Relaxed surfaces of Lu2YC (R-3m)

Miller indices refer to the conventional cell with roughly a = 3.5 Å, c = 52.5 Å. A slab's termination, or an adsorbate's site, needn't be the most stable one. Unless it was free, the lattice is the bulk crystal's, which may come from another functional.

A (1 0 -1 34) slab (16 C, 32 Lu and 16 Y atoms, net moment 8.2 μB), relaxed in r2SCAN+D4 with the first 34 atoms held:
64
Lattice="3.5201 0 0 0 38.7268 0 0 0 29.462" pbc="T T F"
C 0 33.434 11.917
C 1.76 20.845 12.036
Y 1.76 4.851 12.13
Lu 0 31.027 12.172
Lu 1.76 18.455 12.257
Lu 1.76 38.544 13.074
Y 1.76 13.421 13.2
Lu 0 25.971 13.159
C 1.76 36.154 13.294
C 0 23.564 13.413
Y 0 7.57 13.507
Lu 1.76 33.747 13.549
Lu 0 21.175 13.634
Lu 0 2.536 14.451
Lu 1.76 28.691 14.536
Y 0 16.141 14.577
C 0 0.147 14.671
C 1.76 26.284 14.791
Y 1.76 10.29 14.885
Lu 0 36.467 14.926
Lu 1.76 23.894 15.011
Lu 1.76 5.256 15.828
Lu 0 31.411 15.913
C 1.76 2.866 16.049
Y 1.76 18.86 15.955
C 0 29.004 16.168
Lu 1.76 0.459 16.303
Y 0 13.01 16.262
Lu 0 26.614 16.388
Lu 0 7.976 17.205
Y 0 21.58 17.332
Lu 1.76 34.13 17.29
C 0 5.586 17.426
C 1.76 31.723 17.545
Lu 0 15.115 7.716
C 0 13.112 8.264
Lu 1.76 17.83 9.069
C 1.76 15.573 9.246
Lu 1.76 12.897 9.474
Lu 1.76 33.133 10.392
Lu 0 20.564 10.461
Y 1.76 7.938 10.553
C 0 18.218 10.588
Lu 0 15.658 10.82
Lu 0 35.843 11.705
Y 0 10.66 11.848
Lu 1.76 23.263 11.809
Y 1.76 15.761 17.602
Lu 0 3.167 17.654
Lu 1.76 29.283 17.749
Lu 1.76 10.77 18.639
Y 1.76 24.435 18.749
C 1.76 8.21 18.883
Lu 1.76 5.868 19.001
Y 0 18.493 19.062
Lu 0 31.901 19.085
Lu 0 13.536 19.968
Y 0 27.259 20.096
C 0 10.862 20.211
Lu 0 8.606 20.399
Y 1.76 21.32 20.412
C 1.76 13.327 21.182
Lu 1.76 11.326 21.741
Y 0 24.076 21.656

A (02-27) slab (14 C, 28 Lu and 14 Y atoms, net moment 4.8 μB), relaxed in r2SCAN+D4:
56
Lattice="3.5201 0 0 1.7601 35.7062 0 0 0 27.0806" pbc="T T F"
Lu 3.52 4.023 7.823
C 1.76 2.715 8.583
Y 3.52 9.984 8.79
Lu 1.76 15.777 9.103
Y 1.76 6.932 9.192
Lu 3.52 21.672 9.246
Lu 3.52 1.196 9.251
C 3.52 14.432 9.802
C 1.76 20.375 9.997
Y 3.52 27.542 10.331
Lu 1.76 12.892 10.424
Lu 3.52 18.799 10.572
Lu 1.76 33.371 10.595
Y 1.76 24.502 10.726
Lu 1.76 3.526 10.766
C 3.52 2.034 11.444
C 3.52 32.032 11.351
Y 1.76 9.416 11.751
Lu 1.76 30.489 11.929
Lu 3.52 15.214 11.988
Lu 1.76 0.53 12.166
Lu 1.76 21.081 12.204
Y 3.52 6.38 12.259
C 1.76 13.704 12.682
C 3.52 19.584 12.864
Y 1.76 26.927 13.291
Lu 3.52 12.242 13.393
Lu 1.76 18.072 13.536
Lu 3.52 32.754 13.545
Lu 3.52 2.878 13.687
Y 3.52 23.899 13.79
C 1.76 31.243 14.217
C 1.76 1.416 14.398
Y 3.52 8.74 14.822
Lu 1.76 14.591 14.915
Lu 3.52 29.745 14.877
Lu 1.76 35.612 15.093
Lu 3.52 20.338 15.152
Y 1.76 5.705 15.33
C 3.52 13.087 15.637
C 1.76 18.795 15.73
Lu 1.76 11.595 16.315
Y 3.52 26.324 16.355
Lu 3.52 17.455 16.485
Lu 1.76 32.028 16.508
Lu 1.76 2.229 16.656
Y 1.76 23.285 16.75
C 3.52 30.451 17.083
C 3.52 0.688 17.278
Lu 3.52 13.924 17.83
Lu 1.76 29.155 17.834
Y 1.76 8.188 17.889
Lu 3.52 35.049 17.978
Y 3.52 5.137 18.29
C 1.76 12.406 18.498
Lu 3.52 11.097 19.258

A (1 0 -1 37) slab (16 C, 32 Lu and 16 Y atoms, net moment 8.6 μB), relaxed in r2SCAN+D4 with the first 30 atoms held:
64
Lattice="3.5201 0 0 -1.7601 41.4694 0 0 0 28.2928" pbc="T T F"
C 1.76 19.989 11.843
Y 0 9.844 11.967
Lu 1.76 17.608 12.142
Lu 1.76 37.713 12.292
Y 1.76 4.007 12.468
C 1.76 35.332 12.592
Lu 0 25.15 12.794
Lu 1.76 32.934 12.926
C 0 22.753 13.129
Y 1.76 12.608 13.253
Lu 0 20.372 13.429
Lu 0 40.477 13.578
Y 0 6.771 13.754
C 0 38.095 13.878
Lu 1.76 27.914 14.081
Lu 0 35.698 14.212
C 1.76 25.517 14.415
Y 0 15.372 14.539
Lu 1.76 23.136 14.715
Lu 0 1.771 14.864
Y 1.76 9.535 15.04
C 1.76 40.859 15.164
Lu 0 30.678 15.367
Lu 1.76 38.462 15.498
C 0 28.281 15.701
Y 1.76 18.136 15.825
Lu 0 25.9 16.001
Lu 1.76 4.535 16.15
Y 0 12.299 16.326
C 1.76 2.154 16.45
Lu 0 14.128 7.708
Y 1.76 1.43 8.332
C 0 12.147 8.341
Lu 1.76 16.886 8.971
C 1.76 14.637 9.221
Y 0 4.175 9.395
Lu 1.76 11.988 9.56
Lu 1.76 32.26 9.795
Lu 0 19.655 10.27
C 0 17.315 10.486
Y 1.76 7.047 10.653
Lu 0 14.768 10.794
Lu 0 34.974 11.021
Y 0 1.144 11.226
C 0 32.576 11.286
Lu 1.76 22.382 11.534
Lu 0 30.262 11.729
Lu 1.76 33.351 16.563
Lu 0 41.23 16.759
C 1.76 31.036 17.007
Y 0 20.999 17.067
Lu 1.76 28.639 17.272
Lu 0 7.374 17.499
Y 1.76 15.096 17.639
C 0 4.828 17.807
Lu 0 2.488 18.023
Lu 0 31.352 18.498
Lu 1.76 10.155 18.732
Y 0 17.968 18.898
C 1.76 7.506 19.072
Lu 1.76 5.257 19.322
C 0 9.996 19.952
Y 1.76 20.713 19.961
Lu 0 8.015 20.585

A (1 0 -1 40) slab (18 C, 36 Lu and 18 Y atoms, net moment 11.8 μB), relaxed in r2SCAN+D4 with the first 28 atoms held:
72
Lattice="3.5201 0 0 0 44.252 0 0 0 26.0525" pbc="T T F"
Y 1.76 6.285 10.883
Lu 0 29.393 11.171
Lu 1.76 21.609 11.266
Y 0 0.465 11.554
Lu 1.76 36.951 11.604
C 1.76 19.222 11.67
Lu 1.76 16.851 12.038
C 1.76 34.58 11.972
Y 0 9.085 12.088
Lu 1.76 32.193 12.376
Lu 0 24.409 12.471
Y 1.76 3.265 12.759
Lu 0 39.751 12.809
C 0 22.022 12.875
Lu 0 19.651 13.244
C 0 37.38 13.178
Y 1.76 11.885 13.294
Lu 0 34.994 13.582
Lu 1.76 27.209 13.676
Y 0 6.065 13.964
Lu 1.76 42.552 14.014
C 1.76 24.822 14.08
Lu 1.76 22.451 14.449
C 1.76 40.18 14.383
Y 0 14.685 14.499
Lu 1.76 37.794 14.787
Lu 0 30.009 14.881
Y 1.76 8.865 15.17
Lu 0 12.872 7.836
Y 1.76 36.069 8.045
Lu 0 28.27 8.138
Y 1.76 0.569 8.595
Lu 0 8.578 8.596
C 0 10.765 8.664
Lu 1.76 15.955 8.881
Lu 0 23.991 8.863
C 0 26.167 8.942
Y 0 38.95 9.081
C 1.76 13.613 9.195
Lu 1.76 31.351 9.193
C 1.76 28.99 9.516
Y 0 3.414 9.579
Lu 1.76 11.201 9.935
Lu 0 18.813 10.072
Lu 1.76 26.565 10.227
C 0 16.414 10.374
Lu 0 34.156 10.409
Y 1.76 41.812 10.358
C 0 31.758 10.684
Lu 0 14.042 10.87
Lu 0 1.109 15.183
C 0 27.645 15.368
Lu 0 25.246 15.644
Y 1.76 17.59 15.695
C 0 42.988 15.679
Lu 1.76 32.837 15.826
Lu 0 40.589 15.98
Lu 1.76 3.949 16.117
Y 0 11.736 16.474
C 1.76 30.413 16.537
C 1.76 1.537 16.858
Lu 1.76 28.051 16.86
Y 0 20.452 16.972
C 0 33.235 17.111
Lu 0 35.411 17.189
Lu 1.76 43.447 17.172
C 0 4.386 17.389
Lu 0 6.572 17.456
Y 1.76 14.581 17.458
Lu 0 31.132 17.915
Y 1.76 23.333 18.008
Lu 0 2.278 18.217

A (1 1 -2 21) slab (16 C, 32 Lu and 16 Y atoms, net moment 13.4 μB), relaxed in r2SCAN+D4:
64
Lattice="6.097 0 0 -1.0162 21.398 0 0 0 29.3073" pbc="T T F"
Lu -0.26 15.65 8.001
C 3.958 16.293 8.914
Lu 2.118 17.512 9.28
Lu 2.981 14.388 9.4
Y 1.168 21.24 9.392
Y 2.983 3.394 9.618
C 0.925 15.508 9.956
Lu 1.924 6.965 10.05
Lu -0.1 13.462 10.776
Y -0.023 2.235 10.888
C 0.055 7.777 10.932
Lu 5.024 16.605 10.878
Y 4.13 20.195 10.851
Lu 5.104 5.844 11.319
Lu 4.342 9.013 11.439
C 4.004 14.443 11.539
C 3.101 7.08 12.013
Lu 1.981 15.588 12.246
Lu 2.991 12.444 12.273
Y 1.113 19.24 12.32
Y 3.034 1.26 12.395
Lu 2.059 4.884 12.713
Lu 1.081 8.045 12.913
C 0.953 13.524 12.883
C 0.043 5.898 13.555
Lu -0.074 11.493 13.663
Lu 5.021 14.604 13.709
Y -0.009 0.241 13.911
Y 4.1 18.226 13.893
Lu 5.139 3.849 14.151
Lu 4.131 7.007 14.235
C 4.006 12.528 14.428
C 3.107 4.933 14.879
Lu 2.982 10.455 15.072
Lu 1.974 13.612 15.156
Y 1.025 17.22 15.396
Y 1.997 20.633 15.414
Lu 2.093 2.858 15.599
Lu 1.09 5.968 15.644
C 0.973 11.563 15.752
C 0.063 3.937 16.424
Lu -0.064 9.416 16.395
Lu 5.054 12.577 16.594
Y 4.079 16.201 16.912
Lu 4.122 5.017 17.035
Y 4.984 19.619 16.988
Lu 5.132 1.874 17.061
C 4.012 10.382 17.295
C 3.109 3.018 17.768
Lu 2.772 8.448 17.868
Lu 2.009 11.617 17.988
Lu 2.089 0.856 18.429
C 0.961 9.685 18.376
Y 1.039 15.226 18.419
Lu 1.117 4 18.532
Y 1.967 18.664 18.457
Lu 5.189 10.496 19.257
C 0.092 1.953 19.351
Y 4.13 14.068 19.689
Lu 4.132 3.073 19.908
Y 4.929 17.62 19.915
Lu 3.979 21.347 20.027
C 3.155 1.168 20.393
Lu 1.276 1.811 21.306
